Relaxed structures: Pbcn Mo2C(101) on Fm-3m Cu(111)

2 cells of Mo2C(101) on 14 of Cu(111), with [10-1] along [2-31]; the film is strained by −4.3% and −5.0% in the plane and +4.3% along its normal. The learned potential PET-MAD placed the film on the substrate, for up to three pairs of terminations. DFT then relaxed up to 6 Å on each side of the interface, with the rest of the substrate held and the rest of the film rigid, and the same atoms of each slab alone.

The interface (28 C, 84 Cu and 56 Mo atoms), relaxed in r2SCAN+rVV10:
168
Lattice="-1.262 6.5574 0 -11.3577 -2.1858 0 0 0 38.4" pbc="T T F"
Cu -10.095 -1.462 7.389
Cu -11.357 0.724 7.389
Cu -8.833 0.724 7.389
Cu -6.309 0.724 7.389
Cu -3.785 0.724 7.389
Cu -1.261 0.724 7.389
Cu -10.095 2.909 7.389
Cu -7.571 2.909 7.389
Cu -5.047 2.909 7.389
Cu -2.523 2.909 7.389
Cu -8.833 5.095 7.389
Cu -6.309 5.095 7.389
Cu -3.785 5.095 7.389
Cu -1.261 5.095 7.389
Cu -11.358 -0.734 9.416
Cu -8.834 -0.734 9.416
Cu -6.31 -0.734 9.416
Cu -10.096 1.452 9.416
Cu -7.572 1.452 9.416
Cu -5.048 1.452 9.416
Cu -2.524 1.452 9.416
Cu -11.358 3.638 9.416
Cu -8.834 3.638 9.416
Cu -6.31 3.638 9.416
Cu -3.786 3.638 9.416
Cu -1.262 3.638 9.416
Cu -5.048 5.824 9.416
Cu -2.524 5.824 9.416
Cu -11.353 -2.184 11.449
Cu -10.091 0.002 11.449
Cu -7.567 0.002 11.449
Cu -5.043 0.002 11.449
Cu -2.519 0.002 11.449
Cu -11.353 2.188 11.449
Cu -8.829 2.188 11.449
Cu -6.305 2.188 11.449
Cu -3.781 2.188 11.449
Cu -1.257 2.188 11.449
Cu -10.091 4.374 11.449
Cu -7.567 4.374 11.449
Cu -5.043 4.374 11.449
Cu -2.519 4.374 11.449
Cu -10.1 -1.438 13.527
Cu -7.577 -1.439 13.52
Cu -11.36 0.713 13.489
Cu -8.835 0.724 13.466
Cu -6.29 0.713 13.471
Cu -3.77 0.722 13.501
Cu -1.255 0.736 13.529
Cu -10.117 2.925 13.486
Cu -7.596 2.918 13.473
Cu -5.061 2.903 13.488
Cu -2.523 2.899 13.495
Cu -6.307 5.098 13.515
Cu -3.783 5.098 13.508
Cu -1.269 5.099 13.491
Cu -7.539 1.408 15.444
Cu -10.082 1.44 15.472
Cu -5.029 1.408 15.533
Cu -6.373 3.6 15.514
Cu -3.794 3.595 15.496
Cu -1.244 3.616 15.51
Cu -11.397 3.687 15.534
Cu -8.888 3.663 15.52
Cu -8.841 -0.683 15.609
Cu -6.301 -0.73 15.606
Cu -2.525 1.436 15.611
Cu -5.037 5.826 15.57
Cu -2.521 5.849 15.561
Cu -11.372 -0.722 15.669
Cu -8.716 2.132 17.412
Cu -11.265 2.241 17.436
Cu -5.118 4.266 17.435
Cu -6.305 2.02 17.517
Cu -2.522 4.342 17.452
Cu -3.852 2.093 17.637
Cu -7.697 4.342 17.605
Cu -10.172 4.475 17.625
Cu -10.179 0.07 17.73
Cu -5.025 -0.184 17.769
Cu -2.551 -0.107 17.775
Cu -7.609 -0.008 17.776
Cu -0.042 0.015 17.788
Cu -1.407 2.182 17.756
C -10.554 1.219 19.544
C -7.06 5.291 19.549
C -4.834 2.281 19.554
Mo -9.553 2.97 19.617
Mo -3.832 4.054 19.622
Mo -6.658 3.353 19.697
Mo -1.105 4.367 19.657
C -1.298 6.316 19.773
Mo -8.937 -0.002 20.129
Mo -6.072 0.64 20.084
Mo -3.246 1.078 20.09
Mo -0.336 1.695 20.124
Mo -11.184 4.384 21.31
Mo -5.532 5.488 21.267
Mo -8.256 4.822 21.362
Mo -2.603 5.909 21.409
C -7.471 0.218 21.58
C -1.806 1.309 21.576
C -9.54 3.224 21.667
C -3.896 4.304 21.669
Mo -10.632 1.508 21.851
Mo -7.795 2.192 21.878
Mo -4.941 2.574 21.854
Mo -2.129 3.273 21.896
Mo -8.87 -0.129 23.14
Mo -6.056 0.302 23.133
Mo -0.376 1.397 23.141
Mo -3.18 0.949 23.153
C -9.98 -1.824 23.409
C -4.31 -0.737 23.392
C -6.361 2.29 23.393
C -0.677 3.384 23.392
Mo -9.592 3.57 23.73
Mo -6.834 4.23 23.701
Mo -3.923 4.659 23.732
Mo -1.148 5.325 23.705
Mo -10.617 1.333 24.954
Mo -7.715 1.799 24.952
Mo -4.938 2.426 24.954
Mo -2.036 2.892 24.952
C -8.955 0.196 25.242
C -3.276 1.289 25.242
C -8.152 3.752 25.242
C -2.474 4.845 25.242
Mo -10.076 -1.478 25.525
Mo -7.208 -0.829 25.525
Mo -4.397 -0.385 25.525
Mo -1.529 0.264 25.525
Mo -9.538 3.391 26.779
Mo -6.733 3.808 26.771
Mo -3.859 4.484 26.779
Mo -1.054 4.901 26.771
C -5.758 -0.777 27.055
C -0.08 0.316 27.055
C -10.653 1.71 27.074
C -4.974 2.803 27.074
Mo -8.981 0.578 27.332
Mo -6.19 1.173 27.326
Mo -3.302 1.671 27.332
Mo -0.511 2.266 27.326
Mo -10.036 -1.648 28.625
Mo -7.108 -1.223 28.613
Mo -4.357 -0.555 28.625
Mo -1.429 -0.13 28.613
C -7.534 0.726 28.856
C -1.855 1.819 28.856
C -9.644 3.725 28.87
C -3.965 4.817 28.87
Mo -7.887 2.676 29.105
Mo -2.208 3.769 29.105
Mo -10.756 2.037 29.201
Mo -5.077 3.13 29.201
Mo -9.018 0.237 30.221
Mo -3.339 1.33 30.221
Mo -11.725 -0.198 30.329
Mo -6.046 0.895 30.329
C -6.536 2.78 30.778
C -0.857 3.873 30.778
Mo -9.681 4.194 30.829
Mo -6.987 4.675 30.848
Mo -4.002 5.287 30.829
Mo -1.308 5.768 30.848
C -10.139 -1.32 31.043
C -4.46 -0.227 31.043

The strained slab of Pbcn Mo2C(101) alone (28 C and 56 Mo atoms), relaxed in r2SCAN+rVV10:
84
Lattice="-1.262 6.5574 0 -11.3577 -2.1858 0 0 0 25.6" pbc="T T F"
C -10.662 1.132 6.92
C -4.984 2.225 6.92
Mo -9.408 2.693 7.215
Mo -3.729 3.786 7.215
Mo -6.735 3.312 7.253
Mo -1.056 4.405 7.253
C -7.053 5.246 7.258
C -1.374 6.339 7.258
Mo -6.059 0.597 7.692
Mo -0.38 1.69 7.692
Mo -9.081 0.075 7.875
Mo -3.402 1.168 7.875
Mo -11.212 4.35 8.839
Mo -5.533 5.443 8.839
Mo -8.329 4.82 8.938
Mo -2.65 5.912 8.939
C -7.477 0.21 9.178
C -1.798 1.303 9.178
C -9.574 3.191 9.163
C -3.895 4.284 9.163
Mo -10.677 1.484 9.384
Mo -7.798 2.182 9.438
Mo -4.998 2.577 9.384
Mo -2.119 3.275 9.438
Mo -8.883 -0.169 10.714
Mo -6.06 0.3 10.706
Mo -3.204 0.924 10.714
Mo -0.381 1.393 10.706
C -10.001 -1.857 10.947
C -4.322 -0.764 10.947
C -6.383 2.283 10.973
C -0.704 3.376 10.973
Mo -9.616 3.544 11.27
Mo -6.862 4.226 11.279
Mo -3.937 4.637 11.271
Mo -1.183 5.319 11.279
Mo -10.643 1.322 12.515
Mo -7.741 1.788 12.513
Mo -4.964 2.415 12.515
Mo -2.062 2.881 12.513
C -8.981 0.185 12.803
C -3.302 1.278 12.803
C -8.179 3.741 12.803
C -2.5 4.834 12.803
Mo -10.102 -1.489 13.085
Mo -7.234 -0.84 13.086
Mo -4.423 -0.396 13.085
Mo -1.555 0.253 13.086
Mo -9.564 3.38 14.339
Mo -6.759 3.797 14.332
Mo -3.885 4.473 14.339
Mo -1.08 4.89 14.332
C -5.785 -0.788 14.616
C -0.106 0.305 14.616
C -10.679 1.699 14.634
C -5 2.792 14.634
Mo -9.007 0.567 14.893
Mo -6.216 1.162 14.886
Mo -3.328 1.66 14.893
Mo -0.538 2.255 14.886
Mo -10.062 -1.659 16.186
Mo -7.134 -1.234 16.174
Mo -4.383 -0.566 16.186
Mo -1.455 -0.141 16.174
C -7.56 0.715 16.417
C -1.881 1.808 16.417
C -9.67 3.714 16.431
C -3.991 4.806 16.431
Mo -7.913 2.665 16.666
Mo -2.234 3.758 16.666
Mo -10.782 2.026 16.762
Mo -5.104 3.119 16.762
Mo -9.044 0.226 17.782
Mo -3.365 1.319 17.782
Mo -6.072 0.884 17.89
Mo -0.394 1.976 17.89
C -6.562 2.769 18.339
C -0.883 3.862 18.339
Mo -9.707 4.183 18.39
Mo -7.013 4.664 18.409
Mo -4.028 5.276 18.39
Mo -1.334 5.757 18.409
C -10.165 -1.331 18.604
C -4.486 -0.238 18.604

The interface (28 C, 84 Cu and 56 Mo atoms), relaxed in r2SCAN+rVV10:
168
Lattice="-1.262 6.5574 0 -11.3577 -2.1858 0 0 0 38.4" pbc="T T F"
Cu -10.095 -1.462 7.281
Cu -11.357 0.724 7.281
Cu -8.833 0.724 7.281
Cu -6.309 0.724 7.281
Cu -3.785 0.724 7.281
Cu -1.261 0.724 7.281
Cu -10.095 2.909 7.281
Cu -7.571 2.909 7.281
Cu -5.047 2.909 7.281
Cu -2.523 2.909 7.281
Cu -8.833 5.095 7.281
Cu -6.309 5.095 7.281
Cu -3.785 5.095 7.281
Cu -1.261 5.095 7.281
Cu -11.358 -0.734 9.308
Cu -8.834 -0.734 9.308
Cu -6.31 -0.734 9.308
Cu -10.096 1.452 9.308
Cu -7.572 1.452 9.308
Cu -5.048 1.452 9.308
Cu -2.524 1.452 9.308
Cu -11.358 3.638 9.308
Cu -8.834 3.638 9.308
Cu -6.31 3.638 9.308
Cu -3.786 3.638 9.308
Cu -1.262 3.638 9.308
Cu -5.048 5.824 9.308
Cu -2.524 5.824 9.308
Cu -11.353 -2.184 11.341
Cu -10.091 0.002 11.341
Cu -7.567 0.002 11.341
Cu -5.043 0.002 11.341
Cu -2.519 0.002 11.341
Cu -11.353 2.188 11.341
Cu -8.829 2.188 11.341
Cu -6.305 2.188 11.341
Cu -3.781 2.188 11.341
Cu -1.257 2.188 11.341
Cu -10.091 4.374 11.341
Cu -7.567 4.374 11.341
Cu -5.043 4.374 11.341
Cu -2.519 4.374 11.341
Cu -3.778 0.721 13.343
Cu -1.231 0.745 13.344
Cu -2.507 2.915 13.336
Cu -10.082 -1.467 13.422
Cu -7.554 -1.451 13.415
Cu -11.337 0.729 13.368
Cu -8.85 0.723 13.393
Cu -6.329 0.709 13.394
Cu -10.093 2.946 13.399
Cu -7.55 2.917 13.414
Cu -5.057 2.935 13.368
Cu -3.802 5.107 13.37
Cu -1.25 5.118 13.387
Cu -6.327 5.094 13.469
Cu -2.485 1.449 15.344
Cu -5.018 1.452 15.296
Cu -2.599 5.9 15.347
Cu -7.67 1.441 15.414
Cu -10.125 1.565 15.407
Cu -8.779 3.643 15.43
Cu -3.693 3.615 15.352
Cu -1.223 3.641 15.355
Cu -8.808 -0.788 15.477
Cu -11.333 -0.723 15.45
Cu -3.814 -0.662 15.462
Cu -6.305 -0.686 15.62
Cu -11.451 3.646 15.574
Cu -6.202 3.594 15.613
Cu -10.015 0.226 17.306
Cu -6.294 1.427 17.275
Cu -3.782 1.938 17.323
Cu -4.381 4.644 17.317
Cu -1.898 4.873 17.283
Cu -1.294 2.278 17.366
Cu -10.015 4.001 17.482
Cu -7.562 4.232 17.493
Cu -7.752 -0.415 17.848
Cu -11.011 -1.82 18.028
Cu -4.883 -0.407 17.973
Cu -2.2 0.082 18.242
Cu -8.54 2.167 18.277
Mo -11.246 2.003 18.698
Mo -5.606 3.157 18.894
Cu -2.958 3.603 18.946
Mo -9.588 0.298 19.875
Mo -6.819 0.728 19.91
Mo -3.94 1.369 19.891
Mo -1.108 1.788 19.924
C -10.637 -1.417 20.038
C -5.043 -0.306 20.023
C -7.287 2.674 20
C -1.379 3.767 20.091
Mo -10.319 3.873 20.178
Mo -4.671 5.088 20.334
Mo -7.555 4.635 20.383
Mo -1.839 5.719 20.385
Mo -11.323 1.816 21.673
Mo -8.438 2.246 21.695
Mo -5.713 2.863 21.671
Mo -2.734 3.318 21.675
C -8.952 4.206 21.839
C -9.695 0.607 21.942
C -4.026 1.722 21.936
C -3.234 5.281 21.869
Mo -10.783 -1.096 22.181
Mo -7.92 -0.378 22.226
Mo -5.127 0.024 22.193
Mo -2.255 0.708 22.228
Mo -10.271 3.831 23.431
Mo -7.486 4.258 23.432
Mo -4.601 4.921 23.426
Mo -1.791 5.351 23.426
C -6.513 -0.314 23.741
C -0.829 0.779 23.731
C -11.39 2.144 23.77
C -5.723 3.244 23.757
Mo -9.744 0.97 24.041
Mo -6.976 1.642 24.026
Mo -4.068 2.073 24.028
Mo -1.298 2.73 24.023
Mo -10.777 -1.256 25.274
Mo -7.875 -0.79 25.272
Mo -5.098 -0.163 25.274
Mo -2.196 0.303 25.272
C -8.312 1.163 25.562
C -2.634 2.256 25.562
C -10.377 4.164 25.562
C -4.698 5.257 25.562
Mo -11.498 2.49 25.844
Mo -8.629 3.139 25.845
Mo -5.819 3.583 25.844
Mo -2.951 4.232 25.845
Mo -9.707 0.806 27.092
Mo -6.9 1.218 27.093
Mo -4.029 1.899 27.092
Mo -1.222 2.311 27.093
C -10.809 -0.877 27.393
C -5.13 0.216 27.393
C -7.178 3.189 27.398
C -1.5 4.282 27.398
Mo -10.394 4.548 27.649
Mo -7.602 5.137 27.632
Mo -4.715 5.641 27.649
Mo -1.923 6.23 27.632
Mo -8.535 2.736 28.945
Mo -2.856 3.829 28.945
Mo -11.423 2.26 28.978
Mo -5.744 3.353 28.978
C -8.964 4.701 29.166
C -3.285 5.794 29.166
C -9.77 1.141 29.293
C -4.091 2.233 29.293
Mo -8.058 0.106 29.367
Mo -2.38 1.199 29.367
Mo -10.877 -0.52 29.477
Mo -5.199 0.573 29.477
Mo -10.467 4.154 30.516
Mo -4.788 5.247 30.516
Mo -7.531 4.915 30.626
Mo -1.853 6.008 30.626
C -6.732 0.279 30.986
C -1.053 1.372 30.986
Mo -7.168 2.198 31.115
Mo -1.489 3.291 31.115
C -11.559 2.598 31.17
C -5.88 3.691 31.17

The strained slab of Pbcn Mo2C(101) alone (28 C and 56 Mo atoms), relaxed in r2SCAN+rVV10:
84
Lattice="-1.262 6.5574 0 -11.3577 -2.1858 0 0 0 25.6" pbc="T T F"
Mo -11.053 2.072 6.784
Mo -5.374 3.165 6.784
C -10.765 -1.488 7.208
C -5.086 -0.395 7.208
Mo -9.607 0.145 7.599
Mo -6.824 0.67 7.605
Mo -3.928 1.238 7.599
Mo -1.145 1.763 7.605
C -7.157 2.712 7.605
C -1.478 3.805 7.605
Mo -7.416 4.68 8.227
Mo -1.737 5.772 8.227
Mo -10.483 4.059 8.262
Mo -4.804 5.152 8.262
Mo -8.447 2.27 9.241
Mo -2.768 3.362 9.241
Mo -11.349 1.722 9.327
Mo -5.67 2.815 9.327
C -9.65 0.632 9.621
C -3.971 1.725 9.621
C -8.904 4.214 9.629
C -3.225 5.307 9.629
Mo -7.884 -0.328 9.887
Mo -2.205 0.765 9.887
Mo -10.758 -1.057 9.984
Mo -5.079 0.036 9.984
Mo -7.464 4.274 11.138
Mo -1.785 5.367 11.138
Mo -10.269 3.843 11.156
Mo -4.591 4.936 11.156
C -6.514 -0.3 11.465
C -0.836 0.793 11.465
C -11.392 2.159 11.455
C -5.713 3.252 11.455
Mo -9.734 1.008 11.722
Mo -6.982 1.664 11.741
Mo -4.055 2.101 11.722
Mo -1.303 2.757 11.741
Mo -10.772 -1.242 12.989
Mo -7.87 -0.776 12.988
Mo -5.093 -0.149 12.989
Mo -2.191 0.317 12.988
C -8.308 1.177 13.278
C -2.629 2.27 13.278
C -10.372 4.179 13.278
C -4.693 5.271 13.278
Mo -11.493 2.504 13.56
Mo -8.625 3.153 13.56
Mo -5.814 3.597 13.56
Mo -2.946 4.246 13.56
Mo -9.703 0.821 14.808
Mo -6.896 1.233 14.808
Mo -4.024 1.913 14.808
Mo -1.217 2.325 14.808
C -10.804 -0.863 15.108
C -5.126 0.23 15.108
C -7.174 3.203 15.113
C -1.495 4.296 15.113
Mo -7.597 5.151 15.348
Mo -1.918 6.244 15.348
Mo -10.389 4.563 15.364
Mo -4.71 5.656 15.364
Mo -11.418 2.274 16.693
Mo -8.53 2.75 16.661
Mo -5.739 3.367 16.693
Mo -2.851 3.843 16.661
C -8.959 4.715 16.881
C -3.28 5.808 16.881
C -9.765 1.155 17.009
C -4.086 2.248 17.009
Mo -8.054 0.12 17.082
Mo -2.375 1.213 17.082
Mo -10.873 -0.506 17.192
Mo -5.194 0.587 17.192
Mo -10.463 4.168 18.232
Mo -4.784 5.261 18.232
Mo -7.527 4.93 18.341
Mo -1.848 6.023 18.341
C -6.727 0.293 18.702
C -1.048 1.386 18.702
Mo -7.164 2.212 18.831
Mo -1.485 3.305 18.831
C -11.554 2.612 18.886
C -5.875 3.705 18.886

The interface (28 C, 84 Cu and 56 Mo atoms), relaxed in r2SCAN+rVV10:
168
Lattice="-1.262 6.5574 0 -11.3577 -2.1858 0 0 0 38.4" pbc="T T F"
Cu -10.095 -1.462 7.139
Cu -11.357 0.724 7.139
Cu -8.833 0.724 7.139
Cu -6.309 0.724 7.139
Cu -3.785 0.724 7.139
Cu -1.261 0.724 7.139
Cu -10.095 2.909 7.139
Cu -7.571 2.909 7.139
Cu -5.047 2.909 7.139
Cu -2.523 2.909 7.139
Cu -8.833 5.095 7.139
Cu -6.309 5.095 7.139
Cu -3.785 5.095 7.139
Cu -1.261 5.095 7.139
Cu -11.358 -0.734 9.166
Cu -8.834 -0.734 9.166
Cu -6.31 -0.734 9.166
Cu -10.096 1.452 9.166
Cu -7.572 1.452 9.166
Cu -5.048 1.452 9.166
Cu -2.524 1.452 9.166
Cu -11.358 3.638 9.166
Cu -8.834 3.638 9.166
Cu -6.31 3.638 9.166
Cu -3.786 3.638 9.166
Cu -1.262 3.638 9.166
Cu -5.048 5.824 9.166
Cu -2.524 5.824 9.166
Cu -11.353 -2.184 11.199
Cu -10.091 0.002 11.199
Cu -7.567 0.002 11.199
Cu -5.043 0.002 11.199
Cu -2.519 0.002 11.199
Cu -11.353 2.188 11.199
Cu -8.829 2.188 11.199
Cu -6.305 2.188 11.199
Cu -3.781 2.188 11.199
Cu -1.257 2.188 11.199
Cu -10.091 4.374 11.199
Cu -7.567 4.374 11.199
Cu -5.043 4.374 11.199
Cu -2.519 4.374 11.199
Cu -10.093 -1.464 13.227
Cu -7.567 -1.451 13.243
Cu -3.818 0.73 13.226
Cu -1.239 0.704 13.191
Cu -10.102 2.91 13.238
Cu -5.077 2.91 13.222
Cu -2.521 2.931 13.248
Cu -3.802 5.151 13.206
Cu -11.384 0.743 13.268
Cu -8.846 0.741 13.273
Cu -6.326 0.716 13.272
Cu -7.565 2.903 13.257
Cu -6.323 5.088 13.29
Cu -1.274 5.075 13.295
Cu -2.462 1.387 15.135
Cu -3.865 3.767 15.13
Cu -11.395 -0.744 15.223
Cu -8.819 3.639 15.24
Cu -8.849 -0.735 15.271
Cu -3.821 -0.695 15.341
Cu -10.166 1.477 15.316
Cu -5.06 1.48 15.295
Cu -11.373 3.62 15.284
Cu -2.553 5.795 15.335
Cu -6.344 -0.729 15.373
Cu -7.556 1.434 15.357
Cu -6.331 3.617 15.383
Cu -1.36 3.608 15.572
Cu -3.5 2.416 16.893
Cu -10.188 -0.072 17.194
Cu -0.043 0.008 17.238
Cu -10.042 4.322 17.25
Cu -8.8 2.213 17.259
Cu -5.054 0.029 17.36
Cu -2.516 0.188 17.405
Cu -7.574 4.367 17.423
Cu -5.087 4.377 17.414
Cu -7.742 -0.02 17.569
Cu -6.317 2.127 17.587
Cu -11.452 2.321 17.584
Cu -1.27 2.324 17.843
Cu -2.611 4.559 18.045
C -11.146 -0.355 19.099
C -5.454 0.859 19.137
C -10.188 3.124 19.101
Mo -3.999 2.232 19.191
Mo -9.803 1.169 19.341
C -4.46 4.169 19.274
Mo -9.398 -1.51 19.612
Mo -6.406 -0.857 19.698
Mo -3.712 -0.457 19.684
Mo -0.831 0.207 19.693
Mo -11.717 2.76 20.756
Mo -8.841 3.229 20.799
Mo -6.028 3.837 20.776
Mo -3.15 4.31 20.888
C -7.911 -1.338 21.057
C -2.247 -0.257 21.14
C -7.122 2.192 21.067
C -1.423 3.279 21.09
Mo -11.149 -0.036 21.336
Mo -5.461 1.048 21.33
Mo -8.318 0.603 21.418
Mo -2.653 1.695 21.436
Mo -6.512 -1.196 22.638
Mo -10.532 4.734 22.6
Mo -4.872 5.831 22.642
Mo -0.812 -0.089 22.655
C -9.719 0.147 22.889
C -4.044 1.241 22.91
C -11.763 3.127 22.87
C -6.099 4.216 22.864
Mo -9.982 2.142 23.164
Mo -7.188 2.54 23.204
Mo -4.319 3.225 23.188
Mo -1.496 3.636 23.216
Mo -11.097 -0.24 24.433
Mo -8.3 0.181 24.446
Mo -5.427 0.851 24.438
Mo -2.616 1.278 24.459
C -6.531 -0.835 24.733
C -0.852 0.258 24.733
C -8.596 2.169 24.733
C -2.917 3.262 24.733
Mo -11.81 3.491 25.015
Mo -9.035 4.122 25.016
Mo -6.131 4.584 25.015
Mo -3.356 5.215 25.016
Mo -9.943 1.699 26.263
Mo -7.171 2.342 26.261
Mo -4.264 2.792 26.263
Mo -1.493 3.435 26.261
C -11.192 0.099 26.542
C -5.513 1.192 26.542
C -10.409 3.639 26.55
C -4.731 4.732 26.55
Mo -9.454 -0.947 26.835
Mo -6.64 -0.479 26.843
Mo -3.775 0.146 26.835
Mo -0.961 0.614 26.843
Mo -11.794 3.303 28.124
Mo -8.991 3.719 28.076
Mo -6.115 4.396 28.124
Mo -3.312 4.812 28.076
C -8.007 -0.85 28.373
C -2.329 0.243 28.373
C -7.227 2.694 28.351
C -1.548 3.787 28.351
Mo -8.502 1.088 28.627
Mo -2.824 2.181 28.627
Mo -11.191 0.514 28.653
Mo -5.512 1.607 28.653
Mo -9.437 -1.329 29.796
Mo -6.513 -0.666 29.849
Mo -3.758 -0.237 29.796
Mo -0.834 0.427 29.849
C -9.652 0.631 30.34
C -3.973 1.724 30.34
Mo -10.053 2.614 30.365
Mo -7.259 3.021 30.38
C -11.87 3.624 30.416
Mo -4.374 3.707 30.365
Mo -1.58 4.114 30.38
C -6.191 4.717 30.416
Mo -11.356 0.18 31.29
Mo -5.677 1.272 31.29

The strained slab of Pbcn Mo2C(101) alone (28 C and 56 Mo atoms), relaxed in r2SCAN+rVV10:
84
Lattice="-1.262 6.5574 0 -11.3577 -2.1858 0 0 0 25.6" pbc="T T F"
C -11.073 -0.373 6.647
C -5.394 0.72 6.647
Mo -9.828 1.141 6.791
Mo -4.149 2.234 6.791
C -10.269 3.075 6.895
C -4.59 4.168 6.895
Mo -9.388 -1.546 7.272
Mo -3.71 -0.453 7.272
Mo -6.461 -0.816 7.394
Mo -0.782 0.277 7.394
Mo -11.745 2.752 8.412
Mo -6.066 3.845 8.412
Mo -8.891 3.227 8.482
Mo -3.212 4.319 8.482
C -7.163 2.194 8.617
C -1.484 3.287 8.617
C -7.973 -1.343 8.721
C -2.294 -0.25 8.721
Mo -11.176 -0.031 8.848
Mo -5.497 1.062 8.848
Mo -8.408 0.623 8.94
Mo -2.729 1.716 8.94
Mo -9.333 -1.794 10.229
Mo -3.655 -0.701 10.229
Mo -6.556 -1.19 10.26
Mo -0.878 -0.097 10.26
C -9.762 0.174 10.47
C -4.084 1.267 10.471
C -11.823 3.127 10.492
C -6.144 4.22 10.492
Mo -10.031 2.153 10.775
Mo -7.229 2.531 10.79
Mo -4.352 3.246 10.775
Mo -1.55 3.624 10.79
Mo -11.146 -0.231 12.026
Mo -5.467 0.862 12.027
Mo -8.352 0.187 12.058
Mo -2.673 1.28 12.058
C -6.575 -0.828 12.333
C -0.896 0.264 12.333
C -8.639 2.176 12.333
C -2.961 3.269 12.333
Mo -11.853 3.498 12.615
Mo -9.079 4.129 12.616
Mo -6.174 4.591 12.615
Mo -3.4 5.221 12.616
Mo -9.986 1.706 13.863
Mo -7.215 2.349 13.86
Mo -4.308 2.799 13.863
Mo -1.536 3.442 13.86
C -11.236 0.106 14.142
C -5.557 1.199 14.142
C -10.453 3.645 14.15
C -4.774 4.738 14.15
Mo -9.497 -0.94 14.434
Mo -6.683 -0.473 14.443
Mo -3.818 0.153 14.434
Mo -1.004 0.62 14.443
Mo -11.837 3.31 15.723
Mo -9.034 3.725 15.676
Mo -6.158 4.402 15.723
Mo -3.356 4.818 15.676
C -8.051 -0.843 15.973
C -2.372 0.25 15.973
C -7.271 2.701 15.95
C -1.592 3.794 15.95
Mo -8.546 1.095 16.226
Mo -2.867 2.188 16.226
Mo -11.234 0.521 16.253
Mo -5.555 1.614 16.253
Mo -9.481 -1.323 17.396
Mo -6.556 -0.66 17.448
Mo -3.802 -0.23 17.396
Mo -0.877 0.433 17.448
C -9.696 0.637 17.939
C -4.017 1.73 17.939
Mo -10.096 2.621 17.964
Mo -7.303 3.028 17.98
C -11.913 3.631 18.015
Mo -4.417 3.713 17.964
Mo -1.624 4.121 17.98
C -6.235 4.723 18.015
Mo -11.4 0.186 18.89
Mo -5.721 1.279 18.89
